Relaxed structures from a DFT study of an O vacancy near the interface of amorphous Al2O3 on amorphous InGaZn4O7

They can include metastable forms and reference structures, such as a clean host or a free molecule. Learned potentials proposed many of the starting structures, and made any amorphous part.

A periodic cell (Al52Ga11In11O154Zn44, charge +2), relaxed in r2SCAN:
272
Lattice="11 0 0 0 11 0 0 0 25.5228" pbc="T T T"
O 2.176 0.403 0.038
Zn 3.55 4.456 0.043
Al 3.618 1.432 0.063
Zn 0.547 1.403 0.202
O 5.507 3.966 0.155
O 8.558 7.82 0.155
Al 10.668 4.634 0.329
Zn 2.228 7.04 0.381
Zn 10.511 7.982 0.429
Zn 5.086 8.704 0.351
Ga 6.64 0.559 0.495
O 6.979 9.783 0.557
In 7.548 5.867 0.663
O 3.208 8.912 0.774
Zn 8.619 2.342 1.411
O 2.985 5.664 1.43
O 6 7.257 1.4
O 3.963 1.936 1.718
O 10.422 1.599 1.829
O 6.876 1.4 2.111
O 7.766 4.018 2.053
O 10.858 4.51 2.121
O 0.881 7.654 2.081
In 7.743 8.499 2.105
In 5.718 3.241 2.267
Zn 4.471 6.56 2.371
Zn 1.356 5.737 2.581
O 8.675 6.634 2.55
Zn 2.39 8.93 2.623
Zn 10.705 10.933 2.779
O 9.547 9.386 2.953
O 1.677 10.711 3.045
Ga 3.063 0.99 3.051
Zn 0.343 2.817 3.158
O 4.881 4.918 3.314
Zn 10.498 7.71 3.522
In 8.956 4.851 3.626
O 3.806 7.938 3.626
O 6.96 9.607 3.658
O 4.407 0.015 3.832
Zn 6.322 0.649 3.846
O 2.162 2.448 3.828
O 5.507 2.544 4.378
O 1.964 5.474 4.446
Zn 5.286 8.963 4.454
In 3.457 3.864 4.648
Ga 8.664 10.021 4.612
O 10.212 3.391 4.7
O 10.305 0.175 4.791
Zn 5.758 5.772 4.831
O 0.956 8.399 4.853
O 9.98 6.335 5.028
Zn 2.634 7.306 5.082
Zn 1.087 10.35 5.093
O 7.584 5.035 5.272
O 7.679 0.443 5.361
O 6.371 7.401 5.581
Zn 4.301 0.518 5.711
In 0.396 4.829 5.747
O 8.941 8.658 5.833
Zn 9.437 1.572 5.901
Ga 8.151 6.872 5.911
O 4.664 4.677 6.096
O 2.444 0.202 6.206
In 6.468 3.256 6.171
O 5.059 9.75 6.228
In 10.793 7.956 6.592
O 1.838 3.557 6.676
Zn 1.502 1.642 6.945
O 3.288 7.684 6.855
Zn 6.658 10.78 6.903
O 5.417 1.453 7.047
O 8.225 2.485 7.129
Zn 5.355 8.123 7.248
O 0.595 6.145 7.442
Zn 2.844 9.567 7.426
O 10.727 1.445 7.601
O 0.84 9.377 7.611
O 8.746 6.855 7.738
Zn 4.696 5.12 7.977
O 6.259 4.021 8.223
Zn 2.351 6.782 8.251
O 6.791 9.625 8.446
Zn 9.723 2.855 8.516
Ga 1.992 3.787 8.528
Zn 4.247 1.124 8.557
O 5.613 6.75 8.569
Zn 0.09 10.808 8.631
Zn 6.994 2.306 8.747
Zn 7.321 5.609 8.826
Zn 10.271 5.697 8.935
O 2.617 2.097 8.956
O 3.881 10.248 8.97
In 8.367 8.476 9.121
O 3.141 5.065 9.151
O 8.811 4.456 9.345
O 0.419 3.95 9.44
O 9.555 10.091 9.709
O 5.699 1.347 9.927
O 2.481 7.618 9.937
O 8.592 2.009 10.035
Zn 5.739 10.172 10.092
O 10.485 7.089 10.271
O 1.181 10.912 10.28
O 7.561 7.066 10.433
Zn 5.555 7.262 10.432
In 2.886 9.55 10.724
Ga 8.593 0.349 10.774
In 2.137 1.644 10.976
Ga 8.443 3.645 11.071
Ga 1.124 7.191 11.063
Zn 3.5 5.088 11.159
O 4.814 8.812 11.339
Ga 5.434 2.401 11.372
O 6.62 3.828 11.386
Zn 0.426 4.311 11.386
Zn 10.816 9.919 11.394
O 7.21 10.366 11.376
O 3.76 3.157 11.716
Zn 9.008 6.893 11.716
O 9.633 4.887 11.841
O 3.408 0.281 11.92
O 4.965 6.068 11.963
O 1.228 8.749 12.05
O 1.716 5.681 12.072
O 0.771 2.584 12.24
O 9.726 0.3 12.256
O 9.477 8.527 12.711
O 8.472 2.557 12.805
Zn 6.478 5.218 12.799
Zn 4.779 7.736 13.047
Zn 8.041 9.729 12.995
O 5.596 1.538 13.133
Ga 10.19 1.913 13.155
Al 4.191 0.365 13.448
O 8.009 6.123 13.629
Zn 0.119 8.481 13.686
Zn 4.283 3.31 13.806
Zn 9.707 5.226 13.775
O 2.995 7.425 13.862
Ga 7.114 2.374 14.008
Al 2.02 5.963 13.969
Zn 1.6 2.531 14.235
O 2.683 4.295 14.264
O 0.261 6.575 14.31
O 4.286 9.778 14.281
O 0.216 1.125 14.436
O 10.459 3.621 14.392
O 6.125 3.92 14.369
O 3.279 1.315 14.633
O 6.125 7.842 14.563
O 7.129 10.387 14.572
Al 2.869 8.81 14.921
O 1.261 9.556 14.886
Al 7.47 6.839 15.151
Al 5.778 9.462 15.315
O 7.847 1.829 15.618
Al 0.266 10.859 15.584
O 9.589 10.175 15.849
Al 8.062 0.088 15.859
O 2.008 5.98 15.995
O 4.404 3.1 16.078
Al 10.693 3.72 16.099
O 4.514 5.564 16.127
Al 0.391 6.614 16.131
Al 5.801 4.333 16.233
Al 2.982 4.362 16.183
Al 4.05 1.399 16.271
O 1.418 3.178 16.263
O 7.301 5.4 16.289
O 8.797 7.453 16.262
O 5.173 0.048 16.448
O 3.213 8.38 16.586
O 10.285 5.371 16.665
O 6.507 8.981 16.89
Al 9.638 8.821 17.007
O 0.565 0.482 17.141
O 0.306 8.154 17.054
O 9.707 2.871 17.218
Al 3.537 6.479 17.389
Al 8.024 2.231 17.52
Al 8.652 5.771 17.456
O 7.669 0.321 17.632
Al 1.361 1.933 17.573
O 3.054 1.435 17.731
O 6.481 3.169 17.802
Al 1.937 8.666 17.847
O 3.072 4.718 17.95
Al 6.013 10.499 17.963
Al 6.348 7.796 18.195
O 4.989 6.741 18.496
O 7.699 6.791 18.619
O 2.397 7.183 18.602
O 9.391 9.486 18.648
O 2.323 10.069 18.808
O 0.968 2.985 18.913
O 9.052 4.716 18.96
Al 10.091 3.221 19.117
Al 3.36 0.483 19.194
O 5.16 0.54 19.218
O 8.788 1.94 19.177
O 5.792 9.151 19.184
Al 9.056 0.199 19.337
Al 5.766 3.248 19.489
Al 2.456 4.219 19.498
O 3.944 3.144 19.996
O 1.069 5.353 20.031
O 0.714 8.483 20.029
Al 9.987 8.564 20.05
O 6.394 4.835 20.051
Al 8.112 5.701 20.136
Al 5.122 6.036 20.124
O 10.71 0.314 20.251
Al 1.972 6.994 20.316
O 9.345 7.039 20.45
Al 1.244 10.178 20.404
O 7.758 10.851 20.527
O 3.505 5.646 20.634
O 2.459 0.512 20.725
Al 4.904 8.782 20.656
Al 6.143 0.502 20.854
O 10.45 3.157 20.946
O 6.013 2.257 20.98
O 3.199 8.444 20.992
O 5.789 7.311 21.174
Al 0.507 4.483 21.433
Al 10.739 1.537 21.643
O 9.52 9.263 21.615
O 5.206 10.187 21.606
Al 4.383 2.73 21.739
O 2.117 3.868 22.004
O 8.318 5.626 22
O 1.767 6.713 22.131
Al 9.013 7.361 22.18
Al 8.396 10.551 22.214
O 0.985 10.102 22.31
Al 2.379 0.418 22.525
O 9.236 1.195 22.493
Al 3.238 5.404 22.508
O 4 1.275 22.677
O 4.702 4.174 22.762
Al 2.897 8.155 22.762
O 6.821 0.445 22.908
O 1.078 1.679 22.885
O 10.723 4.932 22.962
O 7.611 8.017 22.979
O 4.165 6.92 23.13
Al 5.939 7.311 23.085
Al 8.906 4.67 23.334
O 10.41 7.584 23.275
O 7.524 3.454 23.384
Al 10.621 9.395 23.359
Al 5.049 10.691 23.364
Al 7.907 1.743 23.532
O 3.239 9.97 23.489
Al 1.654 3.319 23.747
Al 0.777 6.428 23.667
O 8.946 10.024 23.871
Al 6.01 4.297 23.984
O 5.73 8.973 24.046
O 2.256 5.152 24.079
O 6.507 5.963 24.187
O 1.908 7.949 24.24
Al 7.699 8.952 24.542
O 3.027 2.798 24.737
Al 2.114 9.668 25.025
O 5.049 0.522 25.052
O 0.381 3.218 25.065
O 9.05 4.796 25.118
O 0.286 9.643 25.072
O 8.016 1.526 25.254
O 0.321 6.213 25.428

A periodic cell (Al52Ga11In11O154Zn44, charge +2), relaxed in r2SCAN:
272
Lattice="11 0 0 0 11 0 0 0 25.5228" pbc="T T T"
O 2.164 0.389 0.028
Zn 3.552 4.442 0.047
Al 3.605 1.417 0.06
O 8.54 7.817 0.146
Zn 0.542 1.405 0.194
O 5.509 3.964 0.152
Al 10.652 4.645 0.34
Zn 5.066 8.688 0.34
Zn 2.228 7.003 0.351
Zn 10.495 7.978 0.436
Ga 6.612 0.55 0.485
O 6.955 9.775 0.551
In 7.519 5.852 0.665
O 3.186 8.89 0.759
Zn 8.604 2.326 1.404
O 2.974 5.649 1.439
O 5.979 7.246 1.389
O 3.958 1.921 1.712
O 10.411 1.593 1.821
O 6.86 1.383 2.103
O 7.756 3.997 2.058
O 10.841 4.517 2.132
O 0.863 7.646 2.086
In 7.728 8.49 2.096
In 5.712 3.229 2.27
Zn 4.457 6.551 2.374
O 8.638 6.618 2.54
Zn 1.348 5.738 2.586
Zn 2.376 8.916 2.609
Zn 10.694 10.925 2.767
O 9.537 9.375 2.946
Ga 3.055 0.982 3.049
O 1.669 10.702 3.036
Zn 0.332 2.812 3.152
O 4.877 4.91 3.316
Zn 10.495 7.711 3.532
In 8.949 4.844 3.621
O 3.794 7.934 3.623
O 6.95 9.595 3.654
O 4.396 0.007 3.831
Zn 6.312 0.636 3.841
O 2.155 2.443 3.821
O 5.497 2.533 4.378
O 1.96 5.469 4.45
Zn 5.276 8.955 4.452
In 3.45 3.857 4.649
Ga 8.656 10.013 4.606
O 10.208 3.383 4.701
O 10.3 0.167 4.782
Zn 5.756 5.765 4.83
O 0.952 8.397 4.862
O 9.973 6.33 5.019
Zn 2.63 7.301 5.084
Zn 1.087 10.349 5.075
O 7.58 5.027 5.272
O 7.673 0.435 5.354
O 6.369 7.394 5.582
Zn 4.294 0.512 5.71
In 0.391 4.822 5.745
O 8.94 8.653 5.829
Zn 9.435 1.565 5.893
Ga 8.15 6.866 5.907
O 4.662 4.668 6.096
O 2.436 0.19 6.205
In 6.464 3.249 6.168
O 5.05 9.743 6.226
In 10.79 7.955 6.6
O 1.837 3.548 6.674
Zn 1.497 1.634 6.942
O 3.29 7.672 6.856
Zn 6.652 10.773 6.896
O 5.413 1.446 7.046
O 8.224 2.477 7.122
Zn 5.356 8.116 7.249
O 0.594 6.138 7.437
Zn 2.845 9.556 7.424
O 10.724 1.43 7.599
O 0.849 9.351 7.641
O 8.751 6.852 7.735
Zn 4.697 5.115 7.978
O 6.26 4.013 8.222
Zn 2.349 6.777 8.254
O 6.785 9.615 8.437
Zn 9.722 2.845 8.508
Ga 1.996 3.777 8.527
Zn 4.244 1.115 8.557
O 5.617 6.743 8.571
Zn 0.097 10.799 8.635
Zn 6.992 2.294 8.74
Zn 7.324 5.601 8.825
Zn 10.277 5.688 8.932
O 2.615 2.087 8.961
O 3.881 10.238 8.971
In 8.36 8.471 9.117
O 3.143 5.055 9.153
O 8.815 4.449 9.342
O 0.421 3.94 9.437
O 9.561 10.075 9.706
O 5.698 1.339 9.924
O 2.496 7.606 9.942
O 8.592 1.998 10.02
Zn 5.736 10.164 10.087
O 10.502 7.065 10.279
O 1.181 10.905 10.291
O 7.569 7.056 10.432
Zn 5.56 7.252 10.436
In 2.888 9.542 10.726
Ga 8.599 0.34 10.764
In 2.137 1.638 10.984
Ga 8.448 3.633 11.063
Ga 1.14 7.176 11.069
Zn 3.507 5.076 11.166
O 4.818 8.803 11.345
Ga 5.43 2.399 11.366
O 6.625 3.82 11.387
Zn 0.432 4.312 11.378
Zn 10.819 9.899 11.399
O 7.218 10.348 11.358
O 3.761 3.149 11.726
Zn 9.019 6.875 11.713
O 9.638 4.869 11.848
O 3.413 0.272 11.92
O 4.974 6.057 11.97
O 1.73 5.669 12.084
O 1.238 8.735 12.055
O 0.772 2.592 12.246
O 9.724 0.281 12.251
O 9.492 8.508 12.712
O 8.478 2.53 12.769
Zn 6.489 5.207 12.806
Zn 4.783 7.726 13.049
Zn 8.054 9.713 12.974
O 5.606 1.526 13.124
Ga 10.195 1.897 13.15
Al 4.2 0.355 13.446
O 8.023 6.122 13.623
Zn 0.133 8.443 13.69
Zn 4.306 3.297 13.839
Zn 9.717 5.203 13.782
O 3.009 7.408 13.879
Ga 7.126 2.356 13.971
Al 2.039 5.944 13.988
Zn 1.62 2.509 14.233
O 2.696 4.278 14.28
O 0.276 6.54 14.332
O 4.29 9.774 14.29
O 0.255 1.086 14.387
O 10.38 3.567 14.43
O 6.164 3.903 14.384
O 7.124 10.354 14.55
O 3.301 1.314 14.63
O 6.122 7.829 14.577
Al 2.885 8.793 14.938
O 1.272 9.522 14.892
Al 7.49 6.85 15.137
Al 5.777 9.451 15.319
O 7.909 1.759 15.55
Al 0.266 10.833 15.55
Al 8.067 0.011 15.845
O 9.595 10.123 15.809
O 2.028 5.967 16.025
O 4.438 3.088 16.085
Al 10.691 3.689 16.12
O 1.409 3.163 16.244
Al 2.995 4.336 16.208
O 4.514 5.541 16.153
Al 0.412 6.595 16.159
Al 4.055 1.394 16.278
Al 5.825 4.335 16.262
O 7.303 5.447 16.291
O 8.835 7.444 16.256
O 5.221 0.074 16.445
O 3.262 8.395 16.601
O 10.292 5.341 16.672
O 6.535 9.006 16.898
Al 9.678 8.811 17.012
O 0.485 0.489 17.1
O 0.337 8.137 17.08
Al 8.052 2.22 17.338
O 9.742 2.792 17.281
Al 8.666 5.819 17.435
Al 3.546 6.432 17.438
Al 1.324 1.902 17.547
O 7.746 0.354 17.646
O 3.018 1.449 17.684
O 6.64 3.241 17.706
Al 2.002 8.725 17.865
O 3.059 4.677 17.982
Al 5.946 10.491 17.994
Al 6.353 7.78 18.187
O 5.046 6.651 18.505
O 7.757 6.849 18.624
O 2.432 7.211 18.627
O 9.363 9.504 18.628
O 2.256 10.17 18.793
O 0.905 2.967 18.876
O 9.084 4.758 18.952
Al 10.091 3.258 19.125
O 5.138 0.525 19.246
O 5.758 9.113 19.167
Al 8.934 0.244 19.279
O 8.451 2.161 19.252
Al 3.37 0.94 19.36
Al 6.839 3.148 19.541
Al 2.448 4.131 19.526
O 1.083 5.338 20.035
Al 9.969 8.623 20.04
O 3.505 2.706 20.068
O 6.619 4.816 20.073
Al 8.207 5.8 20.141
Al 5.204 5.891 20.112
O 0.693 8.514 20.053
O 10.589 0.403 20.159
Al 1.89 7.031 20.304
Al 1.212 10.235 20.309
O 9.434 7.064 20.461
O 7.704 10.883 20.503
O 3.617 5.389 20.627
Al 4.881 8.716 20.633
O 2.366 0.493 20.773
Al 6.074 0.485 20.868
O 6.031 2.289 20.889
O 10.425 3.16 20.945
O 3.191 8.368 20.986
O 5.789 7.238 21.147
Al 0.485 4.499 21.452
Al 4.379 2.706 21.642
O 9.454 9.282 21.595
O 5.215 10.105 21.609
Al 10.735 1.522 21.652
O 8.353 5.677 22
O 2.049 3.894 22.066
O 1.779 6.671 22.111
Al 9.03 7.407 22.184
Al 8.357 10.571 22.195
O 0.859 10.199 22.298
Al 2.333 0.421 22.536
O 9.209 1.202 22.475
Al 3.24 5.347 22.495
O 4.032 1.233 22.608
O 4.702 4.105 22.742
Al 2.914 8.107 22.754
O 6.786 0.469 22.87
O 1.051 1.702 22.925
O 10.698 4.957 22.978
O 7.599 8.017 22.974
O 4.173 6.874 23.115
Al 5.943 7.282 23.061
Al 8.884 4.709 23.348
O 10.423 7.624 23.266
Al 5.013 10.671 23.341
O 7.526 3.462 23.353
Al 10.591 9.437 23.376
Al 7.889 1.75 23.521
O 3.192 9.957 23.462
Al 0.769 6.434 23.66
Al 1.639 3.327 23.771
O 8.906 10.042 23.863
Al 5.996 4.27 23.968
O 5.705 8.953 24.038
O 2.272 5.167 24.111
O 6.517 5.933 24.159
O 1.901 7.938 24.218
Al 7.673 8.948 24.536
O 3.026 2.783 24.731
O 5.024 0.501 25.035
Al 2.095 9.652 25.014
O 0.379 3.233 25.094
O 9.032 4.794 25.132
O 0.269 9.638 25.082
O 7.977 1.531 25.241
O 0.305 6.22 25.423

A periodic cell (Al52Ga11In11O154Zn44, charge +2), relaxed in r2SCAN:
272
Lattice="11 0 0 0 11 0 0 0 25.5228" pbc="T T T"
O 2.261 0.42 0.092
Al 3.702 1.436 0.085
Zn 3.671 4.478 0.077
Zn 0.627 1.424 0.208
O 5.633 4.027 0.174
O 8.614 7.832 0.161
Al 10.761 4.669 0.344
Zn 2.334 7.02 0.301
Zn 5.128 8.71 0.347
Zn 10.575 8.016 0.431
Ga 6.689 0.572 0.486
O 7.009 9.792 0.563
In 7.587 5.861 0.688
O 3.249 8.916 0.751
Zn 8.671 2.354 1.416
O 3.037 5.689 1.442
O 6.033 7.266 1.394
O 4.042 1.948 1.732
O 10.472 1.615 1.817
O 6.925 1.395 2.111
O 7.818 4.009 2.082
O 10.916 4.549 2.132
O 0.891 7.687 2.083
In 7.771 8.502 2.108
In 5.783 3.247 2.294
Zn 4.514 6.583 2.388
Zn 1.402 5.791 2.575
O 8.675 6.632 2.554
Zn 2.412 8.939 2.592
Zn 10.719 10.948 2.771
Ga 3.091 0.998 3.036
O 9.565 9.396 2.956
O 1.701 10.721 3.035
Zn 0.371 2.848 3.15
O 4.918 4.926 3.316
Zn 10.525 7.725 3.532
In 8.979 4.867 3.648
O 3.816 7.953 3.626
O 6.973 9.603 3.661
O 4.426 0.021 3.827
Zn 6.343 0.645 3.843
O 2.192 2.459 3.801
O 5.537 2.543 4.381
O 1.985 5.495 4.446
Zn 5.294 8.974 4.463
In 3.467 3.882 4.627
Ga 8.676 10.022 4.614
O 10.234 3.404 4.696
O 10.312 0.185 4.781
Zn 5.765 5.793 4.843
O 0.971 8.416 4.865
O 9.993 6.352 5.026
Zn 2.651 7.324 5.091
Zn 1.108 10.366 5.058
O 7.591 5.057 5.284
O 7.68 0.426 5.377
O 6.37 7.421 5.597
Zn 4.296 0.533 5.701
In 0.412 4.85 5.741
O 8.952 8.663 5.838
Zn 9.427 1.565 5.9
Ga 8.151 6.886 5.926
O 4.658 4.689 6.086
O 2.439 0.21 6.202
In 6.463 3.275 6.167
O 5.013 9.752 6.235
In 10.803 7.982 6.598
O 1.833 3.547 6.657
Zn 1.464 1.637 6.924
O 3.281 7.673 6.875
Zn 6.634 10.762 6.901
O 5.405 1.449 7.054
O 8.21 2.491 7.112
Zn 5.357 8.125 7.267
O 0.576 6.159 7.438
Zn 2.852 9.565 7.412
O 10.699 1.428 7.594
O 0.86 9.363 7.655
O 8.71 6.859 7.755
Zn 4.65 5.114 7.974
O 6.216 4.014 8.213
Zn 2.32 6.796 8.273
O 6.734 9.562 8.418
Zn 4.196 1.122 8.541
Zn 9.691 2.859 8.491
Ga 1.956 3.768 8.51
O 5.557 6.738 8.59
Zn 0.07 10.8 8.633
Zn 6.944 2.292 8.716
Zn 7.262 5.61 8.837
Zn 10.212 5.715 8.9
O 2.563 2.078 8.962
O 3.833 10.244 9.002
O 3.091 5.049 9.143
In 8.32 8.455 9.168
O 8.761 4.457 9.315
O 0.355 3.947 9.367
O 9.51 10.093 9.674
O 5.654 1.329 9.899
O 8.535 2.005 10.01
O 2.424 7.584 9.983
Zn 5.646 10.14 10.054
O 10.41 7.092 10.261
O 1.115 10.897 10.311
Zn 5.48 7.275 10.446
O 7.488 7.036 10.46
Ga 8.518 0.333 10.714
In 2.807 9.535 10.751
In 2.083 1.622 10.99
Ga 8.394 3.64 11.025
Ga 1.036 7.181 11.088
Zn 3.386 5.089 11.152
Ga 5.389 2.378 11.339
O 6.572 3.805 11.341
Zn 0.348 4.291 11.303
O 7.148 10.309 11.28
O 4.721 8.796 11.39
Zn 10.723 9.916 11.413
O 3.707 3.132 11.679
Zn 8.959 6.867 11.743
O 9.577 4.866 11.805
O 4.857 6.053 11.942
O 3.341 0.266 11.97
O 1.599 5.634 12.064
O 1.152 8.744 12.068
O 9.591 0.313 12.238
O 0.678 2.589 12.182
O 9.389 8.572 12.635
Zn 6.415 5.239 12.688
O 8.461 2.655 12.848
Zn 7.937 9.741 12.943
O 5.603 1.493 13.078
Ga 10.152 1.882 13.138
Zn 4.598 7.661 13.071
Al 4.171 0.332 13.475
O 7.947 6.058 13.566
Zn 4.134 3.249 13.698
Zn 9.555 4.988 13.746
Zn 10.999 8.486 13.685
O 2.802 7.284 13.934
Ga 7.05 2.39 13.973
Al 1.73 5.851 13.998
O 0.004 6.575 14.177
O 0.284 1.005 14.271
Zn 1.507 2.526 14.269
O 5.976 3.935 14.251
O 2.604 4.255 14.274
O 4.168 9.74 14.353
O 10.508 3.559 14.503
O 6.082 7.874 14.466
O 7.031 10.421 14.513
O 3.4 1.412 14.65
O 1.176 9.482 14.939
Al 7.496 6.943 15.03
Al 2.759 8.701 14.95
Al 5.735 9.45 15.292
O 7.918 1.83 15.549
Al 0.216 10.853 15.538
Al 7.993 0.065 15.806
O 9.529 10.21 15.789
Al 5.545 4.595 15.921
O 8.963 7.588 15.861
O 1.213 5.479 15.954
O 4.146 5.665 16.009
Al 10.729 6.612 16.004
Al 10.902 3.917 16.198
Al 2.8 4.343 16.228
O 6.975 5.653 16.195
Al 4.113 1.462 16.319
O 1.505 3.004 16.289
O 4.494 3.18 16.255
O 5.235 0.071 16.461
O 3.104 8.165 16.581
O 9.75 5.266 16.668
O 6.589 8.958 16.829
Al 9.59 8.85 16.951
O 0.4 0.509 17.083
O 0.171 8.025 17.066
Al 8.304 2.217 17.334
O 9.982 2.855 17.358
Al 8.172 5.193 17.544
Al 3.55 6.479 17.528
O 7.74 0.374 17.611
Al 1.357 1.808 17.602
O 3.079 1.382 17.742
O 7.21 3.564 17.771
Al 1.8 8.55 17.782
O 2.984 4.757 17.972
Al 6.018 10.508 17.992
Al 6.427 7.721 18.124
O 5.081 6.626 18.472
O 7.763 6.643 18.534
O 9.343 9.476 18.613
O 2.005 10.026 18.588
O 2.384 7.172 18.68
O 1.077 2.914 18.957
O 5.836 9.084 19.108
O 8.683 2.002 19.24
Al 10.258 3.114 19.247
Al 9.024 0.194 19.289
O 5.251 0.552 19.273
Al 3.574 1.166 19.421
O 8.975 4.469 19.366
Al 2.483 4.177 19.555
Al 7.326 3.305 19.659
Al 10.008 8.662 20.05
O 10.683 0.313 20.115
O 3.684 2.832 20.094
O 1.075 5.303 20.109
Al 5.234 5.926 20.127
O 6.627 4.871 20.186
Al 8.209 5.843 20.244
O 0.711 8.475 20.203
Al 1.269 10.224 20.159
Al 1.896 7.022 20.355
O 9.343 7.155 20.446
O 7.793 10.85 20.521
O 2.502 0.434 20.647
O 3.635 5.456 20.621
Al 4.965 8.759 20.608
O 6.298 2.348 20.847
Al 6.201 0.533 20.883
O 10.613 2.974 21.042
O 3.272 8.415 20.977
O 5.861 7.277 21.13
Al 0.555 4.391 21.514
Al 4.655 2.794 21.608
O 9.539 9.307 21.638
O 5.35 10.115 21.6
Al 10.923 1.292 21.755
O 2.162 3.931 22.103
O 8.442 5.735 22.081
O 1.878 6.697 22.143
Al 9.098 7.462 22.209
Al 8.41 10.56 22.226
O 0.826 10.436 22.275
Al 2.496 0.475 22.443
O 9.325 1.157 22.515
O 4.221 1.275 22.465
Al 3.318 5.376 22.508
O 4.842 4.171 22.729
Al 3.016 8.131 22.738
O 6.878 0.505 22.876
O 1.272 1.731 22.97
O 10.782 4.969 22.998
O 7.658 8.083 22.973
O 4.264 6.901 23.111
Al 6.021 7.32 23.058
O 10.514 7.667 23.267
Al 5.125 10.696 23.323
O 7.637 3.483 23.367
Al 8.987 4.737 23.39
Al 10.652 9.497 23.37
O 3.256 10.041 23.418
Al 8.01 1.764 23.532
Al 0.844 6.465 23.652
Al 1.8 3.335 23.8
O 8.966 10.056 23.905
Al 6.111 4.317 23.983
O 5.756 8.985 24.043
O 2.394 5.203 24.144
O 6.609 5.984 24.172
O 1.992 8.007 24.196
Al 7.74 8.963 24.564
O 3.207 2.813 24.727
O 5.108 0.535 25.014
Al 2.174 9.709 25.003
O 0.523 3.26 25.113
O 0.351 9.692 25.065
O 9.126 4.804 25.169
O 8.059 1.552 25.254
O 0.396 6.254 25.413
